Relaxed structures from a DFT study of C at the asymmetric 52.2° grain boundary (3 -4 0)/(2 -11 10) (Σ75) in fcc Rh

They can include metastable forms and reference structures, such as a clean host or a free molecule. Learned potentials proposed many of the starting structures, and made any amorphous part.

The guest in the perfect crystal (1 C and 144 Rh atoms), relaxed in r2SCAN:
145
Lattice="13.9644 0 0 0.2586 13.962 0 6.465 -7.1031 10.1367" pbc="T T T"
Rh 14.086 13.794 0.019
Rh 9.038 12.497 0.146
Rh 11.584 13.216 0.075
Rh 6.469 11.768 0.216
Rh 3.878 11.049 0.284
Rh 12.665 9.579 0.427
Rh 1.289 10.319 0.355
Rh 10.083 8.861 0.498
Rh 4.916 7.414 0.634
Rh 7.499 8.138 0.561
Rh 2.333 6.695 0.711
Rh 11.115 5.236 0.849
Rh 13.709 5.958 0.782
Rh 8.533 4.504 0.917
Rh 5.96 3.777 0.988
Rh 3.386 3.067 1.064
Rh 12.127 1.596 1.203
Rh 6.994 0.129 1.345
Rh 9.564 0.859 1.271
Rh 14.709 2.453 1.289
Rh 4.433 -0.624 1.439
Rh 2.072 12.615 1.5
Rh 10.852 11.169 1.627
Rh 13.428 11.863 1.583
Rh 8.275 10.447 1.693
Rh 3.103 8.998 1.833
Rh 5.689 9.722 1.76
Rh 14.481 8.268 1.906
Rh 9.308 6.813 2.044
Rh 11.895 7.539 1.978
Rh 6.723 6.086 2.113
Rh 4.144 5.366 2.189
Rh 15.533 4.679 2.283
Rh 10.34 3.181 2.399
Rh 12.897 3.936 2.351
Rh 5.175 1.717 2.536
Rh 7.761 2.448 2.466
Rh 2.597 0.981 2.633
Rh 11.377 -0.469 2.748
Rh 13.961 0.25 2.703
Rh 8.795 -1.196 2.82
Rh 6.22 -1.931 2.895
Rh 15.254 10.574 3.037
Rh 3.882 11.307 2.962
Rh 12.666 9.837 3.113
Rh 7.497 8.398 3.226
Rh 10.086 9.122 3.172
Rh 4.912 7.672 3.311
Rh 16.297 6.959 3.393
Rh 11.108 5.497 3.533
Rh 13.705 6.226 3.463
Rh 8.532 4.757 3.591
Rh 3.362 3.305 3.737
Rh 5.949 4.031 3.664
Rh 9.571 1.124 3.941
Rh 12.155 1.85 3.874
Rh 14.742 2.582 3.856
Rh 6.987 0.393 4.013
Rh 4.403 -0.341 4.088
Rh 13.186 -1.801 4.232
Rh 15.772 -1.067 4.158
Rh 10.604 -2.524 4.297
Rh 5.685 9.986 4.427
Rh 8.282 10.712 4.359
Rh 17.067 9.261 4.508
Rh 14.482 8.528 4.584
Rh 9.305 7.072 4.715
Rh 11.892 7.796 4.657
Rh 6.721 6.341 4.78
Rh 15.519 4.896 4.942
Rh 4.137 5.616 4.862
Rh 12.928 4.165 5.011
Rh 7.759 2.702 5.138
Rh 10.343 3.43 5.07
Rh 5.174 1.974 5.211
Rh 16.554 1.245 5.29
Rh 11.38 -0.207 5.421
Rh 13.965 0.519 5.359
Rh 8.8 -0.923 5.481
Rh 17.574 -2.384 5.626
Rh 6.207 -1.657 5.556
Rh 14.998 -3.121 5.708
Rh 12.414 -3.849 5.778
Rh 10.086 9.386 5.847
Rh 7.498 8.655 5.865
Rh 4.913 7.931 5.985
Rh 13.708 6.473 6.132
Rh 16.292 7.202 6.06
Rh 11.124 5.739 6.196
Rh 5.946 4.279 6.331
Rh 8.533 5.01 6.262
Rh 17.328 3.557 6.41
Rh 12.154 2.103 6.548
Rh 14.746 2.83 6.493
Rh 9.569 1.378 6.617
Rh 6.985 0.648 6.687
Rh 15.773 -0.808 6.831
Rh 4.396 -0.083 6.756
Rh 13.188 -1.534 6.899
Rh 8.033 -2.95 7.009
Rh 10.608 -2.255 6.967
Rh 5.398 -3.692 7.08
Rh 16.803 -4.443 7.178
Rh 11.899 8.055 7.327
Rh 14.484 8.786 7.253
Rh 6.721 6.583 7.441
Rh 9.319 7.315 7.371
Rh 18.102 5.87 7.536
Rh 15.517 5.142 7.608
Rh 10.349 3.682 7.741
Rh 12.943 4.405 7.673
Rh 7.756 2.951 7.81
Rh 19.131 2.214 7.881
Rh 13.964 0.775 8.026
Rh 16.551 1.5 7.958
Rh 11.381 0.053 8.097
Rh 6.209 -1.404 8.236
Rh 8.797 -0.669 8.164
Rh 17.58 -2.129 8.304
Rh 7.21 -4.945 8.41
Rh 12.424 -3.586 8.448
Rh 14.998 -2.859 8.378
Rh 9.852 -4.298 8.513
Rh 18.592 -5.768 8.653
Rh 16.287 7.459 8.731
Rh 13.718 6.727 8.801
Rh 8.537 5.249 8.925
Rh 11.156 5.969 8.85
Rh 19.893 4.495 8.991
Rh 17.317 3.806 9.083
Rh 12.153 2.359 9.223
Rh 14.74 3.085 9.159
Rh 9.568 1.634 9.294
Rh 18.36 0.176 9.435
Rh 6.982 0.905 9.366
Rh 15.776 -0.549 9.504
Rh 10.61 -1.996 9.646
Rh 13.191 -1.273 9.574
Rh 8.033 -2.702 9.716
Rh 19.374 -3.441 9.786
Rh 14.24 -4.91 9.928
Rh 16.808 -4.182 9.857
C 7.498 -5.834 10.019
Rh 11.691 -5.631 9.998
Rh 9.254 -6.443 10.076

The guest in the perfect crystal (1 C and 143 Rh atoms), relaxed in r2SCAN:
144
Lattice="13.9644 0 0 0.2586 13.962 0 6.465 -7.1031 10.1367" pbc="T T T"
Rh 9.049 12.502 0.134
Rh 11.663 13.241 0.059
Rh 6.475 11.775 0.198
Rh 1.266 10.319 0.326
Rh 3.878 11.051 0.269
Rh 12.66 9.591 0.412
Rh 10.081 8.867 0.486
Rh 4.908 7.41 0.628
Rh 7.493 8.135 0.552
Rh 2.321 6.686 0.694
Rh 11.11 5.224 0.837
Rh 13.699 5.949 0.765
Rh 8.522 4.499 0.904
Rh 3.38 3.076 1.043
Rh 5.948 3.774 0.979
Rh 14.687 2.361 1.085
Rh 12.118 1.581 1.168
Rh 6.982 0.126 1.332
C 1.261 0.481 1.27
Rh 9.558 0.853 1.257
Rh 4.429 -0.619 1.399
Rh 2.05 12.56 1.447
Rh 13.414 11.889 1.526
Rh 10.852 11.174 1.609
Rh 8.269 10.445 1.683
Rh 3.095 8.997 1.819
Rh 5.683 9.719 1.751
Rh 14.473 8.263 1.892
Rh 9.303 6.811 2.032
Rh 11.887 7.535 1.963
Rh 6.72 6.084 2.117
Rh 4.135 5.361 2.177
Rh 12.922 3.896 2.318
Rh 1.554 4.639 2.256
Rh 10.333 3.174 2.384
Rh 5.171 1.714 2.518
Rh 7.749 2.441 2.459
Rh 2.621 1.002 2.642
Rh 11.357 -0.476 2.716
Rh 13.884 0.238 2.686
Rh 8.786 -1.203 2.81
Rh 6.205 -1.933 2.881
Rh 15.247 10.577 3.022
Rh 3.882 11.304 2.961
Rh 12.662 9.846 3.093
Rh 7.491 8.397 3.23
Rh 10.073 9.121 3.162
Rh 4.907 7.667 3.302
Rh 13.698 6.215 3.443
Rh 2.322 6.939 3.371
Rh 11.113 5.489 3.512
Rh 8.537 4.748 3.575
Rh 3.353 3.309 3.725
Rh 5.945 4.027 3.656
Rh 14.723 2.602 3.827
Rh 9.558 1.113 3.934
Rh 12.145 1.848 3.862
Rh 6.979 0.385 4.008
Rh 4.391 -0.35 4.079
Rh 13.184 -1.803 4.218
Rh 15.771 -1.096 4.182
Rh 10.596 -2.528 4.288
Rh 5.679 9.978 4.431
Rh 8.266 10.708 4.354
Rh 17.058 9.244 4.495
Rh 11.89 7.806 4.634
Rh 14.475 8.52 4.57
Rh 9.299 7.07 4.709
Rh 6.716 6.34 4.783
Rh 15.512 4.893 4.928
Rh 4.137 5.614 4.856
Rh 12.917 4.162 4.992
Rh 7.751 2.702 5.135
Rh 10.336 3.427 5.06
Rh 5.165 1.973 5.201
Rh 16.534 1.244 5.281
Rh 11.373 -0.209 5.41
Rh 13.959 0.523 5.357
Rh 8.785 -0.95 5.492
Rh 17.582 -2.395 5.632
Rh 6.199 -1.665 5.554
Rh 14.997 -3.137 5.705
Rh 12.405 -3.854 5.77
Rh 10.077 9.383 5.838
Rh 7.486 8.654 5.901
Rh 4.907 7.928 5.984
Rh 13.698 6.47 6.12
Rh 16.286 7.197 6.051
Rh 11.112 5.744 6.184
Rh 5.944 4.287 6.333
Rh 8.521 5.014 6.254
Rh 17.324 3.563 6.405
Rh 12.137 2.11 6.547
Rh 14.735 2.833 6.477
Rh 9.561 1.37 6.605
Rh 6.977 0.645 6.679
Rh 15.767 -0.81 6.829
Rh 18.359 -0.071 6.76
Rh 13.179 -1.54 6.892
Rh 8.01 -2.992 7.029
Rh 10.6 -2.266 6.96
Rh 5.419 -3.725 7.1
Rh 16.803 -4.454 7.175
Rh 14.474 8.781 7.246
Rh 11.885 8.052 7.316
Rh 9.282 7.32 7.374
Rh 18.11 5.876 7.538
Rh 6.714 6.602 7.491
Rh 15.514 5.145 7.601
Rh 10.338 3.683 7.732
Rh 12.926 4.418 7.663
Rh 7.748 2.957 7.802
Rh 19.131 2.233 7.878
Rh 13.955 0.773 8.015
Rh 16.545 1.503 7.951
Rh 11.37 0.047 8.09
Rh 6.199 -1.41 8.228
Rh 8.784 -0.678 8.158
Rh 17.575 -2.139 8.301
Rh 12.407 -3.593 8.439
Rh 14.988 -2.866 8.371
Rh 9.817 -4.318 8.511
Rh 7.212 -5.053 8.551
Rh 18.634 -5.798 8.671
Rh 16.29 7.455 8.724
Rh 13.701 6.728 8.789
Rh 8.51 5.257 8.905
Rh 11.113 5.996 8.864
Rh 19.914 4.577 9.017
Rh 14.735 3.086 9.143
Rh 17.325 3.818 9.076
Rh 12.15 2.359 9.216
Rh 9.563 1.633 9.282
Rh 18.352 0.172 9.429
Rh 6.973 0.903 9.354
Rh 15.767 -0.553 9.495
Rh 10.595 -2.003 9.633
Rh 13.181 -1.279 9.569
Rh 8.012 -2.736 9.704
Rh 16.793 -4.195 9.845
Rh 19.375 -3.476 9.761
Rh 14.217 -4.924 9.918
Rh 9.058 -6.379 9.984
Rh 11.645 -5.643 9.994
